Relaxed structures from a DFT study of S on C's site at the Si core of the basal 90° Shockley partial in SiC (P63mc)

They can include metastable forms and reference structures, such as a clean host or a free molecule. Learned potentials proposed many of the starting structures, and made any amorphous part.

The defect in the dipole's cell (C447SSi448), relaxed in r2SCAN:
896
Lattice="19.5527 -20.1928 -1.5565 17.7566 20.1928 1.5522 0 0 12.3107" pbc="T T T"
Si 8.973 -2.387 -0.185
C 8.889 -5.505 -0.063
C 17.585 -17.964 -0.015
Si 19.376 -17.341 -0.01
C 19.458 -15.449 -0.011
Si 15.942 -14.793 -0.012
Si 21.246 -14.824 -0.011
C 15.971 -12.905 -0.011
C 21.284 -12.923 -0.013
Si 14.207 -12.273 -0.012
Si 19.513 -12.288 -0.012
Si 24.853 -12.315 -0.019
C 14.204 -10.401 -0.013
C 19.52 -10.397 -0.01
C 24.865 -10.404 -0.012
Si 12.429 -9.789 -0.014
Si 17.742 -9.764 -0.011
Si 23.082 -9.758 -0.011
Si 28.437 -9.775 -0.012
C 12.41 -7.916 -0.019
C 17.718 -7.873 -0.01
C 23.075 -7.848 -0.009
C 28.451 -7.846 -0.001
Si 8.883 -7.353 -0.035
Si 14.169 -7.282 -0.012
Si 19.487 -7.237 -0.01
Si 24.857 -7.208 -0.003
Si 30.242 -7.214 -0.014
C 14.126 -5.406 -0.008
C 19.433 -5.349 -0.009
C 24.834 -5.297 0.003
C 30.269 -5.292 -0.019
Si 10.643 -4.887 -0.019
Si 5.411 -4.813 -0.022
Si 15.87 -4.747 -0.006
Si 21.195 -4.687 -0.015
Si 32.095 -4.693 -0.01
Si 26.618 -4.631 0.04
C 10.65 -3.057 -0.009
C 5.493 -2.927 -0.019
C 15.762 -2.857 0.004
C 21.067 -2.796 -0.021
C 32.188 -2.786 -0.012
Si 13.982 -2.254 0.005
Si 3.795 -2.239 0.01
Si 19.255 -2.195 -0.005
Si 24.624 -2.115 0.011
Si 30.418 -2.104 -0.008
C 13.777 -0.366 0.028
C 19.031 -0.309 0.004
C 36.02 -0.303 -0.007
C 26.58 -2.691 0.12
C 4.058 -0.346 0.07
Si 5.935 0.242 0.122
Si 11.987 0.228 0.071
Si 27.173 0.56 0.394
Si 9.404 0.202 1.201
C 8.072 -3.029 1.362
Si 25.068 0.537 1.404
C 8.966 2.094 1.413
C 20.237 -17.98 1.532
C 22.122 -15.467 1.529
C 16.81 -15.431 1.526
Si 23.921 -14.853 1.521
Si 18.587 -14.807 1.526
C 13.327 -12.881 1.527
C 18.624 -12.912 1.527
C 23.954 -12.942 1.522
Si 16.858 -12.279 1.526
Si 22.179 -12.296 1.526
C 11.549 -10.409 1.526
C 16.86 -10.397 1.527
C 22.191 -10.395 1.528
C 27.541 -10.415 1.524
Si 9.772 -9.806 1.523
Si 15.084 -9.774 1.526
Si 20.408 -9.759 1.528
Si 25.761 -9.761 1.527
C 9.764 -7.943 1.511
C 15.061 -7.893 1.526
C 20.39 -7.86 1.529
C 25.766 -7.839 1.532
Si 11.528 -7.325 1.525
Si 16.823 -7.254 1.529
Si 22.164 -7.22 1.529
Si 27.552 -7.197 1.538
C 6.257 -5.457 1.515
C 11.506 -5.464 1.529
C 16.769 -5.37 1.532
C 22.116 -5.326 1.529
C 27.565 -5.274 1.548
Si 8.03 -4.878 1.457
Si 13.239 -4.787 1.53
Si 18.524 -4.721 1.531
Si 23.888 -4.674 1.536
Si 29.393 -4.659 1.536
C 2.895 -2.872 1.54
C 13.161 -2.896 1.542
C 18.4 -2.831 1.538
C 23.776 -2.78 1.54
C 29.472 -2.759 1.538
Si 6.374 -2.359 1.526
Si 11.392 -2.311 1.526
Si 16.602 -2.216 1.544
Si 21.922 -2.171 1.521
Si 33.139 -2.172 1.529
C 1.351 -0.317 1.549
C 21.687 -0.287 1.533
C 33.372 -0.28 1.499
Si 19.884 0.329 1.539
Si 35.173 0.338 1.523
Si 29.936 0.4 1.525
C 19.719 2.224 1.542
Si 5.184 2.795 1.544
Si 10.751 2.755 1.515
Si 16.149 2.822 1.547
Si 21.464 2.868 1.539
Si 31.863 2.897 1.543
C 5.25 4.695 1.535
C 10.687 4.658 1.531
C 16.064 4.714 1.543
C 21.392 4.754 1.546
C 31.924 4.781 1.542
Si 7.057 5.304 1.508
Si 12.469 5.313 1.539
Si 17.835 5.357 1.544
Si 28.426 5.461 1.547
C 7.078 7.226 1.527
C 12.444 7.225 1.541
C 17.796 7.253 1.544
C 23.117 7.285 1.547
C 28.426 7.324 1.542
Si 10.657 7.848 1.538
Si 16.013 7.869 1.543
Si 21.34 7.888 1.544
Si 26.65 7.917 1.547
C 10.662 9.767 1.542
C 16.008 9.765 1.544
C 21.329 9.767 1.542
C 26.644 9.777 1.538
Si 14.233 10.4 1.544
Si 19.559 10.396 1.543
Si 24.867 10.384 1.539
C 14.256 12.308 1.546
C 19.574 12.287 1.544
C 24.866 12.251 1.535
Si 16.046 12.928 1.546
Si 21.35 12.898 1.541
C 16.103 14.823 1.548
C 21.392 14.78 1.542
Si 17.9 15.449 1.549
Si 27.678 -2.09 1.638
C 11.15 -0.422 1.592
C 16.379 -0.33 1.562
Si 3.158 0.302 1.567
Si 14.563 0.284 1.585
C 3.356 2.193 1.55
C 14.376 2.178 1.551
C 30.088 2.291 1.557
C 24.909 2.39 1.552
Si 26.658 3 1.604
C 26.664 4.852 1.574
Si 23.143 5.406 1.551
C 18.014 17.346 1.554
Si 16.269 17.995 1.552
C 28.166 -0.235 1.744
C 6.746 -0.524 1.758
C 8.276 -0.528 2.471
Si 8.807 -2.359 2.905
Si 8.882 -7.34 3.045
C 8.877 -5.48 3.02
Si 10.616 -4.832 3.049
Si 24.67 -2.115 3.047
C 24.407 -0.234 3.002
C 30.832 -0.247 3.013
Si 32.576 0.365 3.05
Si 7.942 2.717 2.971
C 7.954 4.64 3.026
C 17.582 -17.963 3.064
Si 19.373 -17.34 3.068
C 19.456 -15.448 3.066
Si 15.953 -14.779 3.066
Si 21.244 -14.822 3.065
C 15.978 -12.896 3.066
C 21.283 -12.921 3.064
Si 14.21 -12.274 3.067
Si 19.512 -12.286 3.066
Si 24.855 -12.315 3.058
C 14.207 -10.403 3.066
C 19.52 -10.395 3.067
C 24.867 -10.402 3.064
Si 12.432 -9.793 3.064
Si 17.741 -9.764 3.067
Si 23.083 -9.755 3.066
Si 28.436 -9.768 3.064
C 12.417 -7.926 3.059
C 17.719 -7.873 3.068
C 23.076 -7.843 3.068
C 28.448 -7.836 3.074
Si 14.172 -7.282 3.063
Si 19.488 -7.237 3.069
Si 24.858 -7.201 3.069
Si 30.241 -7.211 3.075
C 14.13 -5.407 3.064
C 19.433 -5.35 3.072
C 24.835 -5.289 3.071
C 30.273 -5.292 3.083
Si 5.412 -4.819 3.064
Si 15.87 -4.744 3.071
Si 21.197 -4.7 3.071
Si 32.1 -4.699 3.073
Si 26.623 -4.626 3.077
C 5.499 -2.941 3.072
C 10.572 -2.937 3.056
C 15.76 -2.853 3.078
C 21.077 -2.81 3.072
C 32.201 -2.803 3.077
C 26.576 -2.692 3.081
Si 3.79 -2.248 3.08
Si 13.973 -2.248 3.086
Si 19.256 -2.197 3.075
Si 30.435 -2.109 3.069
C 3.976 -0.35 3.109
C 13.689 -0.366 3.141
C 19.039 -0.312 3.075
C 36.012 -0.302 3.073
Si 5.768 0.239 3.146
Si 0.513 0.322 3.092
Si 17.24 0.311 3.087
Si 22.542 0.361 3.051
C 6.07 2.13 3.067
C 11.658 2.119 3.086
C 17.065 2.206 3.083
C 22.35 2.25 3.083
C 32.717 2.257 3.075
C 27.53 2.382 3.148
Si 2.492 2.83 3.092
Si 13.45 2.781 3.09
Si 18.821 2.844 3.08
Si 24.065 2.932 3.102
Si 34.492 2.873 3.075
Si 29.28 3.004 3.092
C 13.375 4.681 3.081
C 18.737 4.733 3.081
C 24.028 4.804 3.1
C 29.302 4.854 3.081
Si 9.759 5.276 3.065
Si 15.155 5.335 3.083
Si 20.497 5.375 3.083
Si 31.072 5.439 3.081
Si 25.779 5.45 3.106
C 9.759 7.205 3.075
C 15.121 7.239 3.082
C 20.461 7.265 3.082
C 25.768 7.315 3.09
Si 7.979 7.856 3.07
Si 13.334 7.858 3.082
Si 18.683 7.879 3.082
Si 23.992 7.906 3.085
Si 29.31 7.921 3.081
C 13.334 9.766 3.083
C 18.673 9.766 3.082
C 23.983 9.772 3.079
Si 11.557 10.414 3.082
Si 16.901 10.398 3.082
Si 22.211 10.391 3.081
C 11.575 12.34 3.085
C 16.922 12.297 3.084
C 22.218 12.271 3.08
Si 13.374 12.947 3.084
Si 18.704 12.917 3.083
Si 23.991 12.868 3.073
C 13.421 14.849 3.085
C 18.759 14.807 3.086
Si 20.544 15.427 3.084
Si 15.233 15.466 3.087
C 15.344 17.365 3.089
Si 18.921 17.979 3.093
Si 11.816 0.218 3.187
Si 27.882 0.574 3.446
Si 8.339 0.212 4.293
C 8.057 -3.008 4.496
Si 29.981 0.546 4.469
C 8.795 2.08 4.502
C 20.236 -17.978 4.606
C 22.121 -15.465 4.603
C 16.809 -15.433 4.605
Si 23.921 -14.851 4.596
Si 18.587 -14.808 4.606
C 13.324 -12.887 4.606
C 18.624 -12.913 4.605
C 23.954 -12.941 4.596
Si 16.858 -12.279 4.606
Si 22.179 -12.295 4.602
C 11.55 -10.409 4.602
C 16.86 -10.397 4.606
C 22.191 -10.395 4.604
C 27.54 -10.416 4.598
Si 9.773 -9.808 4.598
Si 15.084 -9.773 4.604
Si 20.408 -9.758 4.605
Si 25.761 -9.759 4.602
C 9.765 -7.945 4.584
C 15.06 -7.89 4.604
C 20.392 -7.858 4.608
C 25.765 -7.835 4.607
Si 11.527 -7.322 4.589
Si 16.822 -7.254 4.607
Si 22.168 -7.217 4.609
Si 27.548 -7.188 4.609
C 6.258 -5.463 4.597
C 11.505 -5.459 4.582
C 16.768 -5.37 4.609
C 22.125 -5.32 4.612
C 27.545 -5.25 4.624
Si 8.021 -4.869 4.556
Si 13.245 -4.798 4.603
Si 18.522 -4.721 4.611
Si 23.901 -4.664 4.609
Si 29.35 -4.608 4.606
C 2.897 -2.866 4.621
C 13.175 -2.918 4.613
C 18.398 -2.832 4.611
C 23.814 -2.762 4.605
C 29.36 -2.629 4.601
Si 11.411 -2.365 4.626
Si 6.378 -2.3 4.608
Si 16.602 -2.216 4.616
Si 21.934 -2.168 4.618
Si 33.155 -2.173 4.601
C 1.366 -0.317 4.64
C 16.393 -0.33 4.622
C 21.69 -0.288 4.583
C 33.377 -0.281 4.602
Si 14.588 0.286 4.64
Si 19.884 0.329 4.607
Si 35.173 0.34 4.614
Si 25.11 0.391 4.603
C 3.371 2.188 4.634
C 14.392 2.181 4.623
C 19.715 2.224 4.619
C 24.957 2.289 4.633
C 30.148 2.395 4.619
Si 10.682 2.682 4.599
Si 5.205 2.78 4.627
Si 16.157 2.824 4.621
Si 21.457 2.867 4.62
Si 31.899 2.941 4.615
C 10.654 4.618 4.61
C 5.257 4.685 4.615
C 16.068 4.716 4.619
C 21.39 4.755 4.621
C 26.662 4.84 4.647
C 31.944 4.811 4.617
Si 7.064 5.291 4.588
Si 12.452 5.293 4.616
Si 17.838 5.358 4.62
Si 23.136 5.42 4.627
Si 28.425 5.452 4.63
C 7.08 7.218 4.604
C 12.436 7.215 4.618
C 17.798 7.254 4.62
C 23.113 7.294 4.623
C 28.426 7.319 4.622
Si 10.654 7.85 4.614
Si 16.015 7.869 4.62
Si 21.338 7.892 4.622
Si 26.65 7.917 4.626
C 10.66 9.769 4.618
C 16.009 9.765 4.621
C 21.327 9.769 4.62
C 26.643 9.776 4.616
Si 14.234 10.402 4.62
Si 19.558 10.397 4.621
Si 24.868 10.385 4.617
C 14.257 12.31 4.622
C 19.573 12.287 4.622
C 24.867 12.255 4.612
Si 16.047 12.928 4.623
Si 21.349 12.897 4.62
C 16.103 14.824 4.624
C 21.391 14.779 4.621
Si 17.9 15.45 4.625
C 18.015 17.349 4.631
Si 16.27 17.995 4.628
Si 27.388 -2.055 4.651
C 6.594 -0.404 4.687
Si 3.185 0.297 4.666
Si 26.665 2.982 4.672
C 11.019 -0.535 4.836
C 26.895 -0.229 4.789
C 9.479 -0.556 5.513
Si 8.973 -2.387 5.971
C 17.586 -17.964 6.14
Si 19.377 -17.341 6.145
C 19.458 -15.449 6.144
Si 15.943 -14.792 6.143
Si 21.246 -14.824 6.143
C 15.972 -12.904 6.143
C 21.284 -12.922 6.141
Si 14.207 -12.273 6.143
Si 19.513 -12.287 6.143
Si 24.853 -12.315 6.135
C 14.204 -10.401 6.142
C 19.52 -10.397 6.143
C 24.865 -10.403 6.14
Si 12.429 -9.789 6.141
Si 17.742 -9.764 6.144
Si 23.083 -9.757 6.143
Si 28.438 -9.775 6.135
C 12.41 -7.916 6.136
C 17.718 -7.873 6.145
C 23.076 -7.846 6.146
C 28.452 -7.847 6.138
Si 8.883 -7.353 6.12
Si 14.169 -7.282 6.143
Si 19.487 -7.237 6.147
Si 24.858 -7.205 6.144
Si 30.244 -7.216 6.135
C 8.889 -5.505 6.092
C 14.125 -5.406 6.146
C 19.432 -5.35 6.15
C 30.273 -5.296 6.13
Si 10.643 -4.887 6.136
Si 5.411 -4.813 6.134
Si 15.869 -4.747 6.149
Si 32.099 -4.694 6.14
C 10.65 -3.057 6.146
C 5.493 -2.927 6.136
C 32.2 -2.788 6.129
Si 30.436 -2.104 6.097
C 24.233 -0.253 6.117
C 36.021 -0.303 6.148
C 30.671 -0.213 6.07
Si 22.473 0.36 6.137
Si 32.519 0.377 6.118
C 11.685 2.12 6.141
Si 7.953 2.72 6.09
C 7.958 4.643 6.125
Si 9.76 5.279 6.144
Si 7.979 7.856 6.145
C 24.836 -5.291 6.152
Si 21.194 -4.688 6.153
Si 26.624 -4.63 6.178
C 15.762 -2.857 6.154
C 21.063 -2.799 6.152
C 26.601 -2.687 6.234
Si 13.982 -2.254 6.157
Si 3.795 -2.239 6.166
Si 19.252 -2.195 6.151
Si 24.627 -2.107 6.181
C 13.777 -0.366 6.182
C 4.058 -0.346 6.226
C 19.034 -0.31 6.151
Si 11.987 0.228 6.226
Si 0.508 0.323 6.166
Si 17.229 0.311 6.165
C 6.1 2.139 6.183
C 17.059 2.206 6.162
C 22.342 2.256 6.154
C 32.708 2.26 6.152
C 27.52 2.372 6.221
Si 2.489 2.833 6.166
Si 13.462 2.793 6.153
Si 18.817 2.844 6.16
Si 24.059 2.943 6.155
Si 34.49 2.871 6.156
Si 29.273 2.958 6.17
C 13.38 4.688 6.155
C 18.735 4.734 6.158
C 24.025 4.811 6.157
C 29.297 4.826 6.167
Si 15.159 5.338 6.156
Si 20.497 5.374 6.161
Si 25.779 5.447 6.18
Si 31.066 5.43 6.158
C 9.76 7.208 6.152
C 15.123 7.24 6.158
C 20.461 7.265 6.16
C 25.769 7.313 6.167
Si 13.336 7.856 6.156
Si 18.682 7.879 6.16
Si 23.992 7.904 6.163
Si 29.311 7.922 6.159
C 13.337 9.763 6.158
C 18.673 9.766 6.16
C 23.983 9.771 6.157
Si 11.56 10.408 6.157
Si 16.901 10.398 6.16
Si 22.211 10.39 6.158
C 11.581 12.327 6.161
C 16.921 12.298 6.162
C 22.218 12.27 6.157
Si 13.377 12.944 6.162
Si 18.704 12.918 6.161
Si 23.992 12.865 6.152
C 13.428 14.845 6.165
C 18.758 14.809 6.163
Si 20.544 15.429 6.163
Si 15.237 15.465 6.164
C 15.354 17.363 6.165
Si 18.922 17.98 6.174
Si 5.935 0.242 6.278
Si 27.166 0.566 6.505
Si 9.404 0.202 7.356
C 8.072 -3.029 7.518
Si 8.03 -4.878 7.612
C 23.732 -2.817 7.634
Si 27.84 -2.026 7.56
Si 25.088 0.559 7.562
C 8.966 2.094 7.568
C 20.236 -17.98 7.688
C 22.122 -15.467 7.684
C 16.81 -15.431 7.681
Si 23.921 -14.854 7.676
Si 18.588 -14.807 7.681
C 13.327 -12.882 7.682
C 18.624 -12.913 7.681
C 23.954 -12.942 7.676
Si 16.857 -12.28 7.681
Si 22.178 -12.298 7.68
C 11.549 -10.41 7.681
C 16.859 -10.4 7.681
C 22.19 -10.399 7.681
C 27.542 -10.416 7.676
Si 9.772 -9.807 7.678
Si 15.083 -9.775 7.682
Si 20.406 -9.764 7.683
Si 25.76 -9.768 7.678
C 9.764 -7.943 7.666
C 15.06 -7.894 7.68
C 20.386 -7.868 7.685
C 25.764 -7.845 7.683
Si 11.528 -7.325 7.681
Si 16.82 -7.256 7.684
Si 22.159 -7.228 7.684
Si 27.559 -7.231 7.677
C 6.257 -5.457 7.671
C 11.506 -5.464 7.684
C 16.765 -5.373 7.687
C 22.113 -5.34 7.691
C 27.577 -5.305 7.686
Si 13.239 -4.787 7.684
Si 18.518 -4.725 7.689
Si 23.883 -4.68 7.683
Si 29.409 -4.671 7.681
C 2.894 -2.872 7.696
C 13.162 -2.896 7.697
C 18.389 -2.832 7.685
C 29.533 -2.768 7.662
Si 6.374 -2.359 7.681
Si 11.393 -2.311 7.681
Si 16.597 -2.215 7.694
Si 33.14 -2.171 7.679
Si 21.901 -2.14 7.746
C 11.151 -0.422 7.747
C 1.35 -0.317 7.705
C 16.378 -0.329 7.714
C 21.646 -0.262 7.666
C 33.375 -0.279 7.653
Si 3.157 0.302 7.722
Si 14.563 0.285 7.738
Si 19.869 0.342 7.691
Si 35.175 0.339 7.678
Si 29.96 0.415 7.664
C 3.356 2.193 7.705
C 14.375 2.179 7.705
C 19.706 2.233 7.698
C 30.094 2.298 7.708
C 24.91 2.404 7.703
Si 5.184 2.795 7.699
Si 10.751 2.755 7.67
Si 16.147 2.822 7.701
Si 21.459 2.864 7.705
Si 31.868 2.901 7.696
C 5.25 4.696 7.69
C 10.687 4.658 7.686
C 16.064 4.714 7.697
C 21.39 4.754 7.699
C 31.926 4.783 7.696
C 26.666 4.853 7.728
Si 7.057 5.304 7.663
Si 12.469 5.313 7.694
Si 17.835 5.358 7.697
Si 23.141 5.404 7.708
Si 28.426 5.463 7.702
C 7.078 7.226 7.681
C 12.445 7.225 7.696
C 17.796 7.254 7.698
C 23.117 7.284 7.702
C 28.427 7.325 7.697
Si 10.657 7.848 7.692
Si 16.013 7.869 7.698
Si 21.34 7.887 7.7
Si 26.65 7.917 7.703
C 10.662 9.767 7.696
C 16.008 9.765 7.699
C 21.329 9.766 7.697
C 26.644 9.777 7.693
Si 14.233 10.4 7.699
Si 19.559 10.396 7.698
Si 24.867 10.383 7.695
C 14.256 12.308 7.702
C 19.574 12.287 7.699
C 24.866 12.251 7.69
Si 16.046 12.928 7.701
Si 21.35 12.898 7.697
C 16.103 14.823 7.704
C 21.392 14.78 7.698
Si 17.9 15.449 7.704
C 18.015 17.346 7.71
Si 16.27 17.995 7.706
Si 26.658 3.001 7.755
C 6.746 -0.524 7.913
C 28.192 -0.214 7.852
C 8.277 -0.528 8.627
Si 8.808 -2.359 9.061
Si 7.942 2.717 9.126
C 17.58 -17.963 9.22
Si 19.372 -17.34 9.224
C 19.455 -15.448 9.222
Si 15.952 -14.78 9.221
Si 21.243 -14.823 9.221
C 15.978 -12.897 9.222
C 21.283 -12.922 9.219
Si 14.209 -12.275 9.223
Si 19.511 -12.288 9.221
Si 24.855 -12.318 9.213
C 14.206 -10.404 9.221
C 19.519 -10.399 9.222
C 24.866 -10.406 9.219
Si 12.432 -9.794 9.219
Si 17.738 -9.769 9.222
Si 23.079 -9.766 9.221
Si 28.437 -9.776 9.22
C 12.416 -7.927 9.214
C 17.711 -7.882 9.223
C 23.068 -7.859 9.224
C 28.449 -7.845 9.229
Si 8.883 -7.34 9.2
Si 14.171 -7.283 9.218
Si 19.479 -7.25 9.224
Si 24.844 -7.235 9.224
Si 30.242 -7.215 9.231
C 8.878 -5.48 9.175
C 14.128 -5.407 9.22
C 19.417 -5.372 9.227
C 24.825 -5.322 9.225
C 30.272 -5.288 9.24
Si 26.634 -4.855 9.229
Si 5.412 -4.819 9.22
Si 10.617 -4.832 9.204
Si 15.869 -4.745 9.226
Si 21.174 -4.716 9.227
Si 32.103 -4.698 9.23
C 5.499 -2.941 9.228
C 10.573 -2.937 9.211
C 15.76 -2.852 9.234
C 20.992 -2.855 9.226
C 32.202 -2.802 9.235
S 26.559 -2.652 9.209
Si 3.79 -2.248 9.235
Si 13.973 -2.248 9.241
Si 19.229 -2.205 9.231
Si 30.45 -2.099 9.224
Si 23.908 -1.891 9.215
C 19.027 -0.311 9.23
C 36.01 -0.301 9.23
C 30.835 -0.242 9.162
C 24.423 -0.137 9.154
Si 0.512 0.322 9.248
Si 17.235 0.313 9.242
Si 22.521 0.309 9.211
Si 32.58 0.366 9.204
C 6.07 2.13 9.222
C 11.658 2.119 9.241
C 17.058 2.208 9.238
C 22.332 2.245 9.239
C 32.717 2.258 9.23
Si 2.491 2.83 9.247
Si 13.45 2.781 9.245
Si 18.812 2.852 9.235
Si 34.493 2.874 9.23
Si 29.281 3.002 9.245
C 7.955 4.64 9.181
C 13.375 4.681 9.236
C 18.734 4.739 9.236
C 29.302 4.852 9.236
Si 9.759 5.275 9.22
Si 15.156 5.334 9.238
Si 20.497 5.376 9.238
Si 31.073 5.439 9.236
C 9.759 7.205 9.23
C 15.122 7.239 9.237
C 20.461 7.266 9.238
C 25.768 7.312 9.246
Si 7.979 7.855 9.224
Si 13.335 7.857 9.237
Si 18.682 7.879 9.237
Si 23.992 7.904 9.241
Si 29.311 7.921 9.237
C 13.334 9.766 9.238
C 18.673 9.767 9.237
C 23.983 9.771 9.235
Si 11.557 10.413 9.236
Si 16.901 10.398 9.238
Si 22.212 10.39 9.236
C 11.573 12.341 9.24
C 16.922 12.297 9.239
C 22.218 12.271 9.235
Si 13.374 12.948 9.239
Si 18.703 12.917 9.239
Si 23.991 12.868 9.229
C 18.758 14.807 9.242
C 13.42 14.85 9.24
Si 20.544 15.427 9.239
Si 15.233 15.466 9.242
C 15.343 17.365 9.243
Si 18.92 17.979 9.249
C 3.976 -0.35 9.265
C 13.691 -0.365 9.296
Si 5.768 0.239 9.301
Si 11.817 0.218 9.342
C 27.531 2.375 9.299
Si 24.05 2.919 9.257
C 24.026 4.799 9.257
Si 25.777 5.445 9.262
Si 27.884 0.568 9.588
Si 8.339 0.212 10.448
Si 29.982 0.544 10.623
C 9.765 -7.945 10.739
Si 11.527 -7.322 10.744
C 11.505 -5.459 10.737
Si 8.021 -4.869 10.711
C 8.058 -3.008 10.651
Si 21.92 -2.13 10.693
C 8.795 2.08 10.658
Si 7.065 5.29 10.743
C 20.235 -17.978 10.761
C 22.121 -15.465 10.758
C 16.807 -15.434 10.76
Si 23.921 -14.852 10.752
Si 18.587 -14.809 10.762
C 13.324 -12.888 10.761
C 18.624 -12.914 10.761
C 23.954 -12.942 10.752
Si 16.857 -12.281 10.762
Si 22.178 -12.298 10.758
C 11.55 -10.41 10.758
C 16.859 -10.399 10.763
C 22.19 -10.399 10.761
C 27.541 -10.417 10.756
Si 9.773 -9.808 10.753
Si 15.083 -9.774 10.76
Si 20.406 -9.763 10.761
Si 25.76 -9.768 10.76
C 15.059 -7.892 10.76
C 20.388 -7.866 10.763
C 25.762 -7.844 10.766
Si 16.82 -7.256 10.762
Si 22.162 -7.225 10.764
Si 27.553 -7.222 10.78
C 6.258 -5.463 10.752
C 16.764 -5.373 10.765
C 22.121 -5.335 10.761
C 27.55 -5.278 10.795
Si 13.245 -4.798 10.759
Si 18.518 -4.725 10.765
Si 23.897 -4.677 10.773
Si 29.355 -4.618 10.769
C 2.897 -2.866 10.776
C 13.176 -2.918 10.769
C 18.387 -2.833 10.775
C 23.777 -2.81 10.821
C 29.381 -2.628 10.782
Si 11.412 -2.365 10.782
Si 6.378 -2.3 10.763
Si 16.598 -2.215 10.777
Si 33.148 -2.172 10.766
C 6.594 -0.404 10.842
C 1.366 -0.317 10.795
C 16.392 -0.329 10.781
C 21.638 -0.256 10.763
C 33.371 -0.281 10.761
Si 3.185 0.297 10.822
Si 14.588 0.287 10.796
Si 19.861 0.345 10.769
Si 35.17 0.339 10.772
Si 25.123 0.398 10.757
C 3.371 2.188 10.789
C 14.391 2.181 10.779
C 19.699 2.236 10.774
C 24.961 2.292 10.794
C 30.145 2.392 10.775
Si 10.682 2.682 10.754
Si 5.205 2.78 10.782
Si 16.155 2.825 10.777
Si 21.451 2.865 10.766
Si 31.897 2.939 10.772
Si 26.667 2.977 10.83
C 10.654 4.618 10.765
C 5.257 4.685 10.77
C 16.068 4.716 10.776
C 21.387 4.756 10.779
C 26.665 4.836 10.802
C 31.943 4.809 10.773
Si 12.452 5.293 10.772
Si 17.837 5.359 10.776
Si 23.135 5.416 10.782
Si 28.426 5.45 10.785
C 7.081 7.218 10.759
C 12.437 7.214 10.773
C 17.798 7.255 10.777
C 23.113 7.292 10.779
C 28.427 7.317 10.777
Si 10.655 7.848 10.77
Si 16.014 7.87 10.775
Si 21.338 7.891 10.777
Si 26.651 7.915 10.78
C 10.662 9.767 10.774
C 16.008 9.766 10.776
C 21.327 9.768 10.775
C 26.644 9.775 10.771
Si 14.233 10.402 10.776
Si 19.558 10.396 10.776
Si 24.868 10.385 10.772
C 14.255 12.311 10.778
C 19.573 12.287 10.777
C 24.867 12.255 10.767
Si 16.046 12.929 10.778
Si 21.349 12.897 10.775
C 16.102 14.824 10.78
C 21.391 14.778 10.776
Si 17.899 15.451 10.781
C 18.013 17.349 10.787
Si 16.266 17.996 10.784
Si 27.53 -1.98 11.026
C 11.02 -0.535 10.992
C 26.924 -0.215 10.971
C 9.48 -0.556 11.669
C 30.655 -0.214 12.234
Si 7.953 2.72 12.246
C 24.229 -0.259 12.252
Si 0.507 0.323 12.322
Si 17.228 0.311 12.325
Si 22.469 0.36 12.283
Si 32.51 0.376 12.279
C 6.1 2.139 12.338
C 11.685 2.12 12.297
C 17.058 2.206 12.32
C 22.342 2.256 12.308
C 32.704 2.258 12.309
Si 2.489 2.833 12.322
Si 13.462 2.793 12.309
Si 18.815 2.846 12.315
Si 24.06 2.94 12.31
Si 34.487 2.87 12.312
Si 29.271 2.952 12.331
C 7.958 4.643 12.281
C 13.38 4.688 12.311
C 18.735 4.735 12.317
C 24.027 4.808 12.315
C 29.296 4.823 12.323
Si 9.76 5.279 12.3
Si 15.159 5.338 12.313
Si 20.497 5.375 12.316
Si 25.78 5.445 12.334
Si 31.065 5.428 12.314
C 9.76 7.207 12.307
C 15.123 7.241 12.314
C 20.461 7.265 12.317
C 25.769 7.312 12.321
Si 7.979 7.855 12.302
Si 13.336 7.856 12.311
Si 18.682 7.879 12.316
Si 23.992 7.903 12.317
Si 29.311 7.922 12.314
C 13.336 9.764 12.313
C 18.673 9.767 12.315
C 23.984 9.771 12.312
Si 11.559 10.408 12.314
Si 16.901 10.398 12.315
Si 22.212 10.39 12.313
C 11.579 12.329 12.318
C 16.921 12.298 12.317
C 22.218 12.27 12.313
Si 13.376 12.945 12.319
Si 18.704 12.918 12.316
Si 23.992 12.865 12.308
C 13.426 14.847 12.323
C 18.758 14.809 12.319
Si 20.544 15.43 12.318
Si 15.236 15.465 12.321
C 15.348 17.364 12.324
Si 18.921 17.98 12.329
C 27.518 2.365 12.387
